Relaxed structures from a DFT study of these cases:
- a 2-atom Co cluster on Cu(100)
- a single Co adatom on Cu(100)
- a 3-atom Co cluster on Cu(100)
- a 4-atom Co cluster on Cu(100)
- a 5-atom Co cluster on Cu(100)
- a 6-atom Co cluster on Cu(100)

They can include metastable forms and reference structures, such as a clean host or a free molecule. Learned potentials proposed many of the starting structures, and made any amorphous part.

A slab (CoCu80, net moment 2 μB), relaxed in r2SCAN+rVV10 with the first 32 atoms held:
81
Lattice="10.0709 0 0 0 10.0709 0 0 0 25.6" pbc="T T F"
Cu 0 0 2
Cu 2.518 0 2
Cu 5.035 0 2
Cu 7.553 0 2
Cu 0 2.518 2
Cu 2.518 2.518 2
Cu 5.035 2.518 2
Cu 7.553 2.518 2
Cu 0 5.035 2
Cu 2.518 5.035 2
Cu 5.035 5.035 2
Cu 7.553 5.035 2
Cu 0 7.553 2
Cu 2.518 7.553 2
Cu 5.035 7.553 2
Cu 7.553 7.553 2
Cu 1.259 1.259 3.78
Cu 3.777 1.259 3.78
Cu 6.294 1.259 3.78
Cu 8.812 1.259 3.78
Cu 1.259 3.777 3.78
Cu 3.777 3.777 3.78
Cu 6.294 3.777 3.78
Cu 8.812 3.777 3.78
Cu 1.259 6.294 3.78
Cu 3.777 6.294 3.78
Cu 6.294 6.294 3.78
Cu 8.812 6.294 3.78
Cu 1.259 8.812 3.78
Cu 3.777 8.812 3.78
Cu 6.294 8.812 3.78
Cu 8.812 8.812 3.78
Cu 0 0 5.561
Cu 2.518 0 5.561
Cu 0.002 2.517 5.558
Cu 2.516 2.517 5.558
Cu 5.035 2.517 5.564
Cu 7.554 2.517 5.564
Cu 0.002 5.036 5.558
Cu 2.516 5.036 5.558
Cu 5.035 5.036 5.564
Cu 7.554 5.036 5.564
Cu 0 7.553 5.561
Cu 2.518 7.553 5.561
Cu 5.035 7.555 5.558
Cu 7.554 7.555 5.558
Cu 5.035 10.069 5.558
Cu 7.554 10.069 5.558
Cu 1.259 1.258 7.344
Cu 3.778 1.261 7.344
Cu 6.294 1.26 7.341
Cu 8.81 1.261 7.343
Cu 1.259 3.777 7.343
Cu 3.777 3.777 7.341
Cu 6.294 3.777 7.343
Cu 8.811 3.777 7.341
Cu 1.259 6.295 7.344
Cu 3.778 6.293 7.344
Cu 6.294 6.294 7.341
Cu 8.81 6.293 7.344
Cu 1.259 8.812 7.346
Cu 3.776 8.812 7.344
Cu 6.295 8.812 7.343
Cu 8.813 8.812 7.344
Cu 2.52 0.002 9.066
Cu 10.069 0.002 9.066
Cu 0.007 2.518 9.069
Cu 2.511 2.518 9.069
Cu 5.007 2.489 9.092
Cu 7.582 2.489 9.091
Cu 0.007 5.035 9.069
Cu 2.511 5.035 9.069
Cu 5.007 5.064 9.092
Cu 7.582 5.064 9.092
Cu 2.52 7.551 9.066
Cu 5.036 7.56 9.069
Cu 7.553 7.56 9.069
Cu 10.069 7.551 9.066
Cu 5.036 10.064 9.069
Cu 7.553 10.064 9.068
Co 6.294 3.777 10.659

A slab (CoCu80, net moment 1.9 μB), relaxed in RPBE with the first 32 atoms held:
81
Lattice="10.3891 0 0 0 10.3891 0 0 0 26.409" pbc="T T F"
Cu 0 0 2.063
Cu 2.598 0 2.063
Cu 5.194 0 2.063
Cu 7.792 0 2.063
Cu 0 2.598 2.063
Cu 2.598 2.598 2.063
Cu 5.194 2.598 2.063
Cu 7.792 2.598 2.063
Cu 0 5.194 2.063
Cu 2.598 5.194 2.063
Cu 5.194 5.194 2.063
Cu 7.792 5.194 2.063
Cu 0 7.792 2.063
Cu 2.598 7.792 2.063
Cu 5.194 7.792 2.063
Cu 7.792 7.792 2.063
Cu 1.299 1.299 3.9
Cu 3.896 1.299 3.9
Cu 6.493 1.299 3.9
Cu 9.091 1.299 3.9
Cu 1.299 3.896 3.9
Cu 3.896 3.896 3.9
Cu 6.493 3.896 3.9
Cu 9.091 3.896 3.9
Cu 1.299 6.493 3.9
Cu 3.896 6.493 3.9
Cu 6.493 6.493 3.9
Cu 9.091 6.493 3.9
Cu 1.299 9.091 3.9
Cu 3.896 9.091 3.9
Cu 6.493 9.091 3.9
Cu 9.091 9.091 3.9
Cu 2.599 0.001 5.739
Cu 10.388 0.001 5.739
Cu 0.002 2.597 5.735
Cu 2.596 2.597 5.735
Cu 5.193 2.595 5.742
Cu 7.794 2.595 5.742
Cu 0.002 5.196 5.736
Cu 2.596 5.196 5.736
Cu 5.193 5.197 5.742
Cu 7.794 5.197 5.742
Cu 2.599 7.791 5.739
Cu 5.194 7.794 5.736
Cu 7.793 7.794 5.735
Cu 10.388 7.791 5.739
Cu 5.194 10.387 5.736
Cu 7.793 10.387 5.735
Cu 1.299 1.298 7.579
Cu 3.9 1.303 7.583
Cu 6.493 1.3 7.577
Cu 9.086 1.303 7.583
Cu 1.299 3.896 7.578
Cu 3.898 3.896 7.577
Cu 6.493 3.896 7.572
Cu 9.089 3.896 7.577
Cu 1.299 6.495 7.579
Cu 3.9 6.489 7.584
Cu 6.493 6.492 7.577
Cu 9.086 6.489 7.583
Cu 1.299 9.091 7.582
Cu 3.895 9.091 7.579
Cu 6.493 9.091 7.578
Cu 9.092 9.091 7.578
Cu 2.6 0.002 9.355
Cu 10.387 0.002 9.355
Cu 0.006 2.597 9.354
Cu 2.591 2.597 9.354
Cu 5.169 2.571 9.389
Cu 7.818 2.571 9.389
Cu 0.006 5.195 9.354
Cu 2.591 5.195 9.355
Cu 5.169 5.221 9.389
Cu 7.818 5.221 9.389
Cu 2.6 7.79 9.355
Cu 5.194 7.798 9.354
Cu 7.793 7.798 9.354
Cu 10.387 7.79 9.355
Cu 5.194 10.383 9.354
Cu 7.793 10.383 9.354
Co 6.493 3.896 10.955

A slab (Co2Cu80, net moment 4.2 μB), relaxed in r2SCAN+rVV10 with the first 32 atoms held:
82
Lattice="10.0709 0 0 0 10.0709 0 0 0 25.6" pbc="T T F"
Cu 0 0 2
Cu 2.518 0 2
Cu 5.035 0 2
Cu 7.553 0 2
Cu 0 2.518 2
Cu 2.518 2.518 2
Cu 5.035 2.518 2
Cu 7.553 2.518 2
Cu 0 5.035 2
Cu 2.518 5.035 2
Cu 5.035 5.035 2
Cu 7.553 5.035 2
Cu 0 7.553 2
Cu 2.518 7.553 2
Cu 5.035 7.553 2
Cu 7.553 7.553 2
Cu 1.259 1.259 3.78
Cu 3.777 1.259 3.78
Cu 6.294 1.259 3.78
Cu 8.812 1.259 3.78
Cu 1.259 3.777 3.78
Cu 3.777 3.777 3.78
Cu 6.294 3.777 3.78
Cu 8.812 3.777 3.78
Cu 1.259 6.294 3.78
Cu 3.777 6.294 3.78
Cu 6.294 6.294 3.78
Cu 8.812 6.294 3.78
Cu 1.259 8.812 3.78
Cu 3.777 8.812 3.78
Cu 6.294 8.812 3.78
Cu 8.812 8.812 3.78
Cu 0.001 0.002 5.565
Cu 2.516 -0.001 5.567
Cu 5.035 0.002 5.566
Cu 7.553 0 5.56
Cu 0.002 2.518 5.565
Cu 2.519 2.518 5.565
Cu 5.034 2.519 5.569
Cu 7.551 2.517 5.566
Cu 0.003 5.035 5.567
Cu 2.52 5.035 5.565
Cu 5.034 5.035 5.567
Cu 7.552 5.037 5.566
Cu 0.001 7.553 5.565
Cu 2.519 7.554 5.566
Cu 5.035 7.55 5.566
Cu 7.553 7.554 5.561
Cu 8.812 1.262 7.35
Cu 8.806 3.777 7.347
Cu 8.811 6.293 7.35
Cu 6.291 8.811 7.346
Cu 8.815 8.813 7.347
Cu 1.253 1.264 7.358
Cu 3.774 1.259 7.353
Cu 6.297 1.262 7.352
Cu 1.257 3.774 7.352
Cu 3.782 3.778 7.359
Cu 6.299 3.778 7.355
Cu 1.261 6.294 7.351
Cu 3.782 6.29 7.358
Cu 6.295 6.29 7.353
Cu 1.26 8.814 7.357
Cu 3.776 8.81 7.357
Cu 2.516 0.003 9.083
Cu 10.067 0.001 9.085
Cu 7.568 2.444 9.123
Cu 0.011 2.51 9.125
Cu 2.51 2.517 9.089
Cu 5.007 2.496 9.104
Cu 2.517 5.035 9.088
Cu 0.029 5.053 9.098
Cu 5.016 5.051 9.129
Cu 7.553 5.111 9.12
Cu 2.519 7.548 9.083
Cu 0 7.555 9.083
Cu 5.04 7.554 9.085
Cu 7.555 7.575 9.081
Cu 7.552 10.05 9.079
Cu 5.037 10.068 9.082
Co 6.366 3.736 10.707
Co 8.788 3.844 10.744

A slab (Co2Cu80, net moment 4.1 μB), relaxed in RPBE with the first 32 atoms held:
82
Lattice="10.3891 0 0 0 10.3891 0 0 0 26.409" pbc="T T F"
Cu 0 0 2.063
Cu 2.598 0 2.063
Cu 5.194 0 2.063
Cu 7.792 0 2.063
Cu 0 2.598 2.063
Cu 2.598 2.598 2.063
Cu 5.194 2.598 2.063
Cu 7.792 2.598 2.063
Cu 0 5.194 2.063
Cu 2.598 5.194 2.063
Cu 5.194 5.194 2.063
Cu 7.792 5.194 2.063
Cu 0 7.792 2.063
Cu 2.598 7.792 2.063
Cu 5.194 7.792 2.063
Cu 7.792 7.792 2.063
Cu 1.299 1.299 3.9
Cu 3.896 1.299 3.9
Cu 6.493 1.299 3.9
Cu 9.091 1.299 3.9
Cu 1.299 3.896 3.9
Cu 3.896 3.896 3.9
Cu 6.493 3.896 3.9
Cu 9.091 3.896 3.9
Cu 1.299 6.493 3.9
Cu 3.896 6.493 3.9
Cu 6.493 6.493 3.9
Cu 9.091 6.493 3.9
Cu 1.299 9.091 3.9
Cu 3.896 9.091 3.9
Cu 6.493 9.091 3.9
Cu 9.091 9.091 3.9
Cu 0.006 0.003 5.734
Cu 2.598 0.002 5.741
Cu 5.189 0.002 5.735
Cu 0.007 2.6 5.739
Cu 2.597 2.6 5.743
Cu 5.188 2.599 5.739
Cu 7.792 2.598 5.738
Cu 0.006 5.193 5.741
Cu 2.597 5.191 5.745
Cu 5.189 5.193 5.741
Cu 7.793 5.197 5.737
Cu 0.005 7.789 5.736
Cu 2.598 7.789 5.744
Cu 5.19 7.789 5.736
Cu 7.792 7.793 5.729
Cu 7.792 10.387 5.727
Cu 1.296 1.309 7.592
Cu 3.9 1.308 7.591
Cu 6.487 1.299 7.561
Cu 9.097 1.3 7.562
Cu 1.289 3.894 7.6
Cu 3.906 3.893 7.598
Cu 6.501 3.897 7.572
Cu 9.084 3.898 7.574
Cu 1.294 6.482 7.594
Cu 3.901 6.481 7.593
Cu 6.491 6.492 7.568
Cu 9.094 6.493 7.569
Cu 1.301 9.092 7.582
Cu 3.895 9.09 7.583
Cu 6.486 9.092 7.561
Cu 9.098 9.094 7.561
Cu 7.793 7.835 9.334
Cu 10.386 7.795 9.349
Cu 7.791 10.365 9.337
Cu 2.597 0.002 9.355
Cu 10.384 0.001 9.353
Cu 7.79 2.481 9.365
Cu 0 2.588 9.421
Cu 2.601 2.598 9.372
Cu 5.198 2.586 9.422
Cu 2.597 5.193 9.37
Cu 5.199 5.191 9.413
Cu 10.384 5.195 9.417
Cu 7.791 5.32 9.389
Cu 2.598 7.789 9.355
Cu 5.2 7.79 9.351
Cu 5.199 10.388 9.352
Co 6.681 3.877 11.013
Co 8.901 3.875 11.011

A slab (Co3Cu80, net moment 6.2 μB), relaxed in r2SCAN+rVV10 with the first 32 atoms held:
83
Lattice="10.0709 0 0 0 10.0709 0 0 0 25.6" pbc="T T F"
Cu 0 0 2
Cu 2.518 0 2
Cu 5.035 0 2
Cu 7.553 0 2
Cu 0 2.518 2
Cu 2.518 2.518 2
Cu 5.035 2.518 2
Cu 7.553 2.518 2
Cu 0 5.035 2
Cu 2.518 5.035 2
Cu 5.035 5.035 2
Cu 7.553 5.035 2
Cu 0 7.553 2
Cu 2.518 7.553 2
Cu 5.035 7.553 2
Cu 7.553 7.553 2
Cu 1.259 1.259 3.78
Cu 3.777 1.259 3.78
Cu 6.294 1.259 3.78
Cu 8.812 1.259 3.78
Cu 1.259 3.777 3.78
Cu 3.777 3.777 3.78
Cu 6.294 3.777 3.78
Cu 8.812 3.777 3.78
Cu 1.259 6.294 3.78
Cu 3.777 6.294 3.78
Cu 6.294 6.294 3.78
Cu 8.812 6.294 3.78
Cu 1.259 8.812 3.78
Cu 3.777 8.812 3.78
Cu 6.294 8.812 3.78
Cu 8.812 8.812 3.78
Cu 0.001 0 5.563
Cu 2.513 0 5.562
Cu 5.034 -0.001 5.562
Cu 7.559 0.001 5.562
Cu 0.001 2.519 5.566
Cu 2.517 2.519 5.568
Cu 5.037 2.524 5.563
Cu 7.557 2.522 5.564
Cu 0.001 5.037 5.569
Cu 2.514 5.033 5.566
Cu 5.035 5.036 5.563
Cu 7.554 5.037 5.566
Cu 2.514 7.549 5.561
Cu 5.036 7.548 5.563
Cu 10.068 7.55 5.565
Cu 7.554 7.553 5.568
Cu 3.776 1.265 7.338
Cu 6.298 1.262 7.333
Cu 8.815 1.259 7.349
Cu 6.295 3.78 7.349
Cu 3.774 6.291 7.349
Cu 1.255 8.81 7.349
Cu 3.769 8.804 7.332
Cu 6.301 8.812 7.338
Cu 1.264 1.26 7.355
Cu 1.265 3.771 7.364
Cu 3.778 3.772 7.357
Cu 8.813 3.778 7.357
Cu 1.255 6.291 7.362
Cu 6.296 6.3 7.355
Cu 8.806 6.3 7.364
Cu 8.808 8.814 7.357
Cu 5.007 10.043 9.037
Cu 0.013 0 9.089
Cu 7.617 0.021 9.127
Cu 2.51 2.516 9.135
Cu 7.565 2.529 9.104
Cu 10.069 2.516 9.091
Cu 5.056 2.582 9.127
Cu 2.524 5.03 9.088
Cu 5.036 5.049 9.09
Cu 7.552 5.033 9.091
Cu 10.069 5.034 9.085
Cu 2.513 7.549 9.082
Cu 5.015 7.522 9.108
Cu 7.551 7.546 9.135
Cu 10.066 7.559 9.087
Cu 2.486 10.05 9.108
Co 3.889 1.192 10.723
Co 6.228 8.925 10.723
Co 6.273 1.238 10.814

A slab (Co3Cu80, net moment 6.2 μB), relaxed in r2SCAN+rVV10 with the first 32 atoms held:
83
Lattice="10.0709 0 0 0 10.0709 0 0 0 25.6" pbc="T T F"
Cu 0 0 2
Cu 2.518 0 2
Cu 5.035 0 2
Cu 7.553 0 2
Cu 0 2.518 2
Cu 2.518 2.518 2
Cu 5.035 2.518 2
Cu 7.553 2.518 2
Cu 0 5.035 2
Cu 2.518 5.035 2
Cu 5.035 5.035 2
Cu 7.553 5.035 2
Cu 0 7.553 2
Cu 2.518 7.553 2
Cu 5.035 7.553 2
Cu 7.553 7.553 2
Cu 1.259 1.259 3.78
Cu 3.777 1.259 3.78
Cu 6.294 1.259 3.78
Cu 8.812 1.259 3.78
Cu 1.259 3.777 3.78
Cu 3.777 3.777 3.78
Cu 6.294 3.777 3.78
Cu 8.812 3.777 3.78
Cu 1.259 6.294 3.78
Cu 3.777 6.294 3.78
Cu 6.294 6.294 3.78
Cu 8.812 6.294 3.78
Cu 1.259 8.812 3.78
Cu 3.777 8.812 3.78
Cu 6.294 8.812 3.78
Cu 8.812 8.812 3.78
Cu 0.002 0.001 5.567
Cu 2.517 0.001 5.568
Cu 5.037 0.007 5.562
Cu 7.558 0.005 5.564
Cu 0.001 2.519 5.571
Cu 2.514 2.515 5.566
Cu 5.035 2.519 5.564
Cu 7.554 2.52 5.567
Cu 2.513 5.031 5.563
Cu 5.035 5.03 5.563
Cu 7.554 5.035 5.569
Cu 10.068 5.032 5.567
Cu 0.001 7.553 5.564
Cu 2.512 7.553 5.563
Cu 5.034 7.552 5.562
Cu 7.56 7.555 5.562
Cu 3.768 6.286 7.332
Cu 6.301 6.294 7.336
Cu 3.776 8.819 7.336
Cu 6.3 8.817 7.33
Cu 1.266 1.251 7.366
Cu 3.78 1.253 7.359
Cu 6.295 1.263 7.35
Cu 8.814 1.261 7.358
Cu 1.255 3.772 7.363
Cu 3.774 3.772 7.35
Cu 6.295 3.782 7.356
Cu 8.805 3.784 7.366
Cu 1.255 6.291 7.35
Cu 8.806 6.297 7.359
Cu 1.265 8.812 7.356
Cu 8.816 8.813 7.35
Cu 5.011 7.529 9.031
Cu 7.566 0.013 9.106
Cu 5.058 0.061 9.128
Cu 2.524 2.51 9.088
Cu 5.036 2.531 9.091
Cu 7.552 2.517 9.092
Cu 10.07 2.517 9.086
Cu 2.512 5.03 9.083
Cu 5.013 5.005 9.108
Cu 7.547 5.03 9.138
Cu 10.063 5.042 9.088
Cu 2.488 7.531 9.108
Cu 0.013 7.554 9.091
Cu 7.615 7.576 9.129
Cu 2.513 10.065 9.138
Cu 10.07 10.069 9.092
Co 6.218 6.415 10.726
Co 3.897 8.736 10.726
Co 6.278 8.795 10.819

A slab (Co3Cu80, net moment 6.1 μB), relaxed in RPBE with the first 32 atoms held:
83
Lattice="10.3891 0 0 0 10.3891 0 0 0 26.409" pbc="T T F"
Cu 0 0 2.063
Cu 2.598 0 2.063
Cu 5.194 0 2.063
Cu 7.792 0 2.063
Cu 0 2.598 2.063
Cu 2.598 2.598 2.063
Cu 5.194 2.598 2.063
Cu 7.792 2.598 2.063
Cu 0 5.194 2.063
Cu 2.598 5.194 2.063
Cu 5.194 5.194 2.063
Cu 7.792 5.194 2.063
Cu 0 7.792 2.063
Cu 2.598 7.792 2.063
Cu 5.194 7.792 2.063
Cu 7.792 7.792 2.063
Cu 1.299 1.299 3.9
Cu 3.896 1.299 3.9
Cu 6.493 1.299 3.9
Cu 9.091 1.299 3.9
Cu 1.299 3.896 3.9
Cu 3.896 3.896 3.9
Cu 6.493 3.896 3.9
Cu 9.091 3.896 3.9
Cu 1.299 6.493 3.9
Cu 3.896 6.493 3.9
Cu 6.493 6.493 3.9
Cu 9.091 6.493 3.9
Cu 1.299 9.091 3.9
Cu 3.896 9.091 3.9
Cu 6.493 9.091 3.9
Cu 9.091 9.091 3.9
Cu 0.001 0.001 5.737
Cu 2.587 0 5.728
Cu 5.196 0.001 5.732
Cu 7.804 0.005 5.733
Cu 0.001 2.599 5.744
Cu 2.594 2.602 5.737
Cu 5.2 2.609 5.733
Cu 7.799 2.605 5.739
Cu -0.001 5.194 5.75
Cu 2.592 5.191 5.74
Cu 5.196 5.196 5.738
Cu 7.793 5.196 5.744
Cu 2.588 7.782 5.729
Cu 5.195 7.781 5.728
Cu 7.796 7.788 5.737
Cu 10.385 7.786 5.74
Cu 3.894 1.31 7.538
Cu 3.876 9.07 7.529
Cu 6.505 9.089 7.539
Cu 1.314 1.298 7.587
Cu 6.504 1.309 7.554
Cu 9.093 1.301 7.586
Cu 1.31 3.878 7.604
Cu 3.897 3.893 7.582
Cu 6.495 3.899 7.586
Cu 9.086 3.892 7.598
Cu 1.292 6.486 7.589
Cu 3.894 6.493 7.578
Cu 6.493 6.508 7.587
Cu 9.073 6.505 7.604
Cu 1.299 9.088 7.578
Cu 9.087 9.091 7.582
Cu 5.145 10.339 9.242
Cu 7.872 0.008 9.405
Cu 0.008 2.59 9.368
Cu 2.624 2.564 9.436
Cu 7.792 2.597 9.417
Cu 5.202 2.677 9.405
Cu 2.6 5.183 9.36
Cu 5.193 5.225 9.357
Cu 7.785 5.203 9.368
Cu 10.385 5.191 9.359
Cu 2.589 7.783 9.352
Cu 5.174 7.787 9.398
Cu 7.759 7.819 9.436
Cu 10.377 7.795 9.36
Cu 0.03 10.387 9.357
Cu 2.592 10.368 9.398
Co 6.351 1.157 11.045
Co 4.116 1.177 11.055
Co 6.372 9.311 11.055

A slab (Co4Cu80, net moment 8 μB), relaxed in r2SCAN+rVV10 with the first 32 atoms held:
84
Lattice="10.0709 0 0 0 10.0709 0 0 0 25.6" pbc="T T F"
Cu 0 0 2
Cu 2.518 0 2
Cu 5.035 0 2
Cu 7.553 0 2
Cu 0 2.518 2
Cu 2.518 2.518 2
Cu 5.035 2.518 2
Cu 7.553 2.518 2
Cu 0 5.035 2
Cu 2.518 5.035 2
Cu 5.035 5.035 2
Cu 7.553 5.035 2
Cu 0 7.553 2
Cu 2.518 7.553 2
Cu 5.035 7.553 2
Cu 7.553 7.553 2
Cu 1.259 1.259 3.78
Cu 3.777 1.259 3.78
Cu 6.294 1.259 3.78
Cu 8.812 1.259 3.78
Cu 1.259 3.777 3.78
Cu 3.777 3.777 3.78
Cu 6.294 3.777 3.78
Cu 8.812 3.777 3.78
Cu 1.259 6.294 3.78
Cu 3.777 6.294 3.78
Cu 6.294 6.294 3.78
Cu 8.812 6.294 3.78
Cu 1.259 8.812 3.78
Cu 3.777 8.812 3.78
Cu 6.294 8.812 3.78
Cu 8.812 8.812 3.78
Cu 0.007 2.516 5.562
Cu 2.518 2.518 5.564
Cu 5.029 2.52 5.563
Cu 7.553 2.518 5.562
Cu 0.004 5.04 5.564
Cu 2.521 5.039 5.566
Cu 5.033 5.038 5.569
Cu 7.551 5.042 5.563
Cu 0.004 7.556 5.566
Cu 2.518 7.553 5.569
Cu 5.032 7.551 5.566
Cu 7.553 7.553 5.564
Cu 0.002 10.069 5.569
Cu 2.515 10.067 5.566
Cu 5.031 10.067 5.564
Cu 7.555 10.064 5.562
Cu 8.822 1.248 7.338
Cu 3.772 1.256 7.347
Cu 6.286 1.25 7.323
Cu 1.264 3.78 7.347
Cu 6.284 3.787 7.339
Cu 8.82 3.785 7.323
Cu 8.816 6.299 7.347
Cu 6.291 8.807 7.347
Cu 1.257 1.26 7.358
Cu 3.779 3.776 7.359
Cu 1.257 6.293 7.364
Cu 3.777 6.294 7.363
Cu 6.295 6.293 7.359
Cu 1.258 8.813 7.363
Cu 3.778 8.814 7.364
Cu 8.811 8.814 7.359
Cu 7.553 2.518 8.99
Cu 2.525 0.004 9.093
Cu 0.069 2.542 9.129
Cu 2.518 2.518 9.098
Cu 4.966 2.494 9.129
Cu 0.002 5.037 9.118
Cu 2.511 5.031 9.093
Cu 5.019 5.052 9.127
Cu 7.577 5.105 9.129
Cu 10.067 7.547 9.093
Cu 2.518 7.553 9.086
Cu 5.04 7.56 9.093
Cu 7.553 7.553 9.098
Cu 7.529 10.002 9.129
Cu 0.016 10.055 9.126
Cu 5.034 10.069 9.118
Co 8.746 1.325 10.691
Co 6.361 3.71 10.69
Co 6.358 1.324 10.825
Co 8.748 3.712 10.825

A slab (Co4Cu80, net moment 8.2 μB), relaxed in r2SCAN+rVV10 with the first 32 atoms held:
84
Lattice="10.0709 0 0 0 10.0709 0 0 0 25.6" pbc="T T F"
Cu 0 0 2
Cu 2.518 0 2
Cu 5.035 0 2
Cu 7.553 0 2
Cu 0 2.518 2
Cu 2.518 2.518 2
Cu 5.035 2.518 2
Cu 7.553 2.518 2
Cu 0 5.035 2
Cu 2.518 5.035 2
Cu 5.035 5.035 2
Cu 7.553 5.035 2
Cu 0 7.553 2
Cu 2.518 7.553 2
Cu 5.035 7.553 2
Cu 7.553 7.553 2
Cu 1.259 1.259 3.78
Cu 3.777 1.259 3.78
Cu 6.294 1.259 3.78
Cu 8.812 1.259 3.78
Cu 1.259 3.777 3.78
Cu 3.777 3.777 3.78
Cu 6.294 3.777 3.78
Cu 8.812 3.777 3.78
Cu 1.259 6.294 3.78
Cu 3.777 6.294 3.78
Cu 6.294 6.294 3.78
Cu 8.812 6.294 3.78
Cu 1.259 8.812 3.78
Cu 3.777 8.812 3.78
Cu 6.294 8.812 3.78
Cu 8.812 8.812 3.78
Cu 2.518 -0.001 5.562
Cu 7.552 -0.001 5.572
Cu 0.006 2.524 5.558
Cu 2.519 2.525 5.562
Cu 5.033 2.52 5.567
Cu 7.552 2.523 5.562
Cu 0.007 5.037 5.562
Cu 2.514 5.032 5.566
Cu 5.031 5.034 5.564
Cu 7.552 5.035 5.563
Cu 2.516 7.549 5.563
Cu 0.002 7.55 5.567
Cu 5.033 7.551 5.57
Cu 7.551 7.55 5.57
Cu 0.005 10.07 5.562
Cu 5.032 10.069 5.571
Cu 1.265 1.262 7.345
Cu 3.774 1.264 7.349
Cu 6.283 1.27 7.34
Cu 8.828 1.275 7.323
Cu 8.815 3.783 7.345
Cu 6.288 6.288 7.348
Cu 8.817 6.291 7.349
Cu 3.771 8.806 7.348
Cu 8.823 8.801 7.341
Cu 1.26 3.778 7.364
Cu 3.78 3.775 7.364
Cu 6.289 3.775 7.353
Cu 1.257 6.298 7.364
Cu 3.773 6.291 7.355
Cu 1.258 8.807 7.352
Cu 6.289 8.806 7.356
Cu 7.602 0.049 9.017
Cu 0.042 0.015 9.1
Cu 2.516 2.513 9.089
Cu 5.025 2.533 9.139
Cu 10.068 2.515 9.082
Cu 7.568 2.56 9.1
Cu 2.52 5.038 9.088
Cu 5.04 5.036 9.094
Cu 7.551 5.025 9.089
Cu 10.066 5.034 9.089
Cu 0.015 7.543 9.139
Cu 5.01 7.527 9.121
Cu 7.548 7.478 9.103
Cu 2.518 7.558 9.094
Cu 2.507 10.069 9.089
Cu 4.96 10.066 9.103
Co 6.366 1.15 10.711
Co 6.31 8.827 10.726
Co 8.703 8.883 10.709
Co 7.438 9.953 12.352

A slab (Co4Cu80, net moment 7.6 μB), relaxed in RPBE with the first 32 atoms held:
84
Lattice="10.3891 0 0 0 10.3891 0 0 0 26.409" pbc="T T F"
Cu 0 0 2.063
Cu 2.598 0 2.063
Cu 5.194 0 2.063
Cu 7.792 0 2.063
Cu 0 2.598 2.063
Cu 2.598 2.598 2.063
Cu 5.194 2.598 2.063
Cu 7.792 2.598 2.063
Cu 0 5.194 2.063
Cu 2.598 5.194 2.063
Cu 5.194 5.194 2.063
Cu 7.792 5.194 2.063
Cu 0 7.792 2.063
Cu 2.598 7.792 2.063
Cu 5.194 7.792 2.063
Cu 7.792 7.792 2.063
Cu 1.299 1.299 3.9
Cu 3.896 1.299 3.9
Cu 6.493 1.299 3.9
Cu 9.091 1.299 3.9
Cu 1.299 3.896 3.9
Cu 3.896 3.896 3.9
Cu 6.493 3.896 3.9
Cu 9.091 3.896 3.9
Cu 1.299 6.493 3.9
Cu 3.896 6.493 3.9
Cu 6.493 6.493 3.9
Cu 9.091 6.493 3.9
Cu 1.299 9.091 3.9
Cu 3.896 9.091 3.9
Cu 6.493 9.091 3.9
Cu 9.091 9.091 3.9
Cu 0.014 2.597 5.73
Cu 2.598 2.598 5.738
Cu 5.181 2.598 5.731
Cu 7.792 2.598 5.733
Cu 0.009 5.204 5.735
Cu 2.597 5.2 5.743
Cu 5.186 5.204 5.735
Cu 7.792 5.209 5.731
Cu 0.006 7.792 5.743
Cu 5.189 7.792 5.743
Cu 7.792 7.792 5.738
Cu 0.009 10.38 5.735
Cu 2.598 10.384 5.743
Cu 5.186 10.38 5.735
Cu 7.792 10.375 5.73
Cu 2.598 7.792 5.751
Cu 6.476 1.281 7.53
Cu 9.109 1.281 7.53
Cu 6.475 3.914 7.53
Cu 9.108 3.914 7.53
Cu 1.297 1.296 7.583
Cu 3.899 1.296 7.584
Cu 1.296 3.899 7.584
Cu 3.898 3.899 7.584
Cu 1.291 6.485 7.605
Cu 3.903 6.486 7.604
Cu 6.49 6.491 7.584
Cu 9.094 6.491 7.584
Cu 1.292 9.098 7.604
Cu 3.904 9.098 7.605
Cu 6.49 9.093 7.584
Cu 9.094 9.093 7.583
Cu 7.792 2.597 9.185
Cu 2.598 0.006 9.368
Cu 5.212 0.017 9.434
Cu 10.375 0.014 9.431
Cu 0.058 2.598 9.403
Cu 2.597 2.597 9.358
Cu 5.136 2.597 9.403
Cu 2.596 5.189 9.369
Cu 5.209 5.181 9.431
Cu 10.372 5.178 9.434
Cu 7.793 5.253 9.403
Cu 2.597 7.792 9.36
Cu 5.201 7.793 9.368
Cu 7.792 7.792 9.358
Cu 10.383 7.791 9.368
Cu 7.792 10.331 9.403
Co 6.663 1.468 11.058
Co 8.934 1.455 11.055
Co 6.65 3.74 11.055
Co 8.921 3.727 11.058
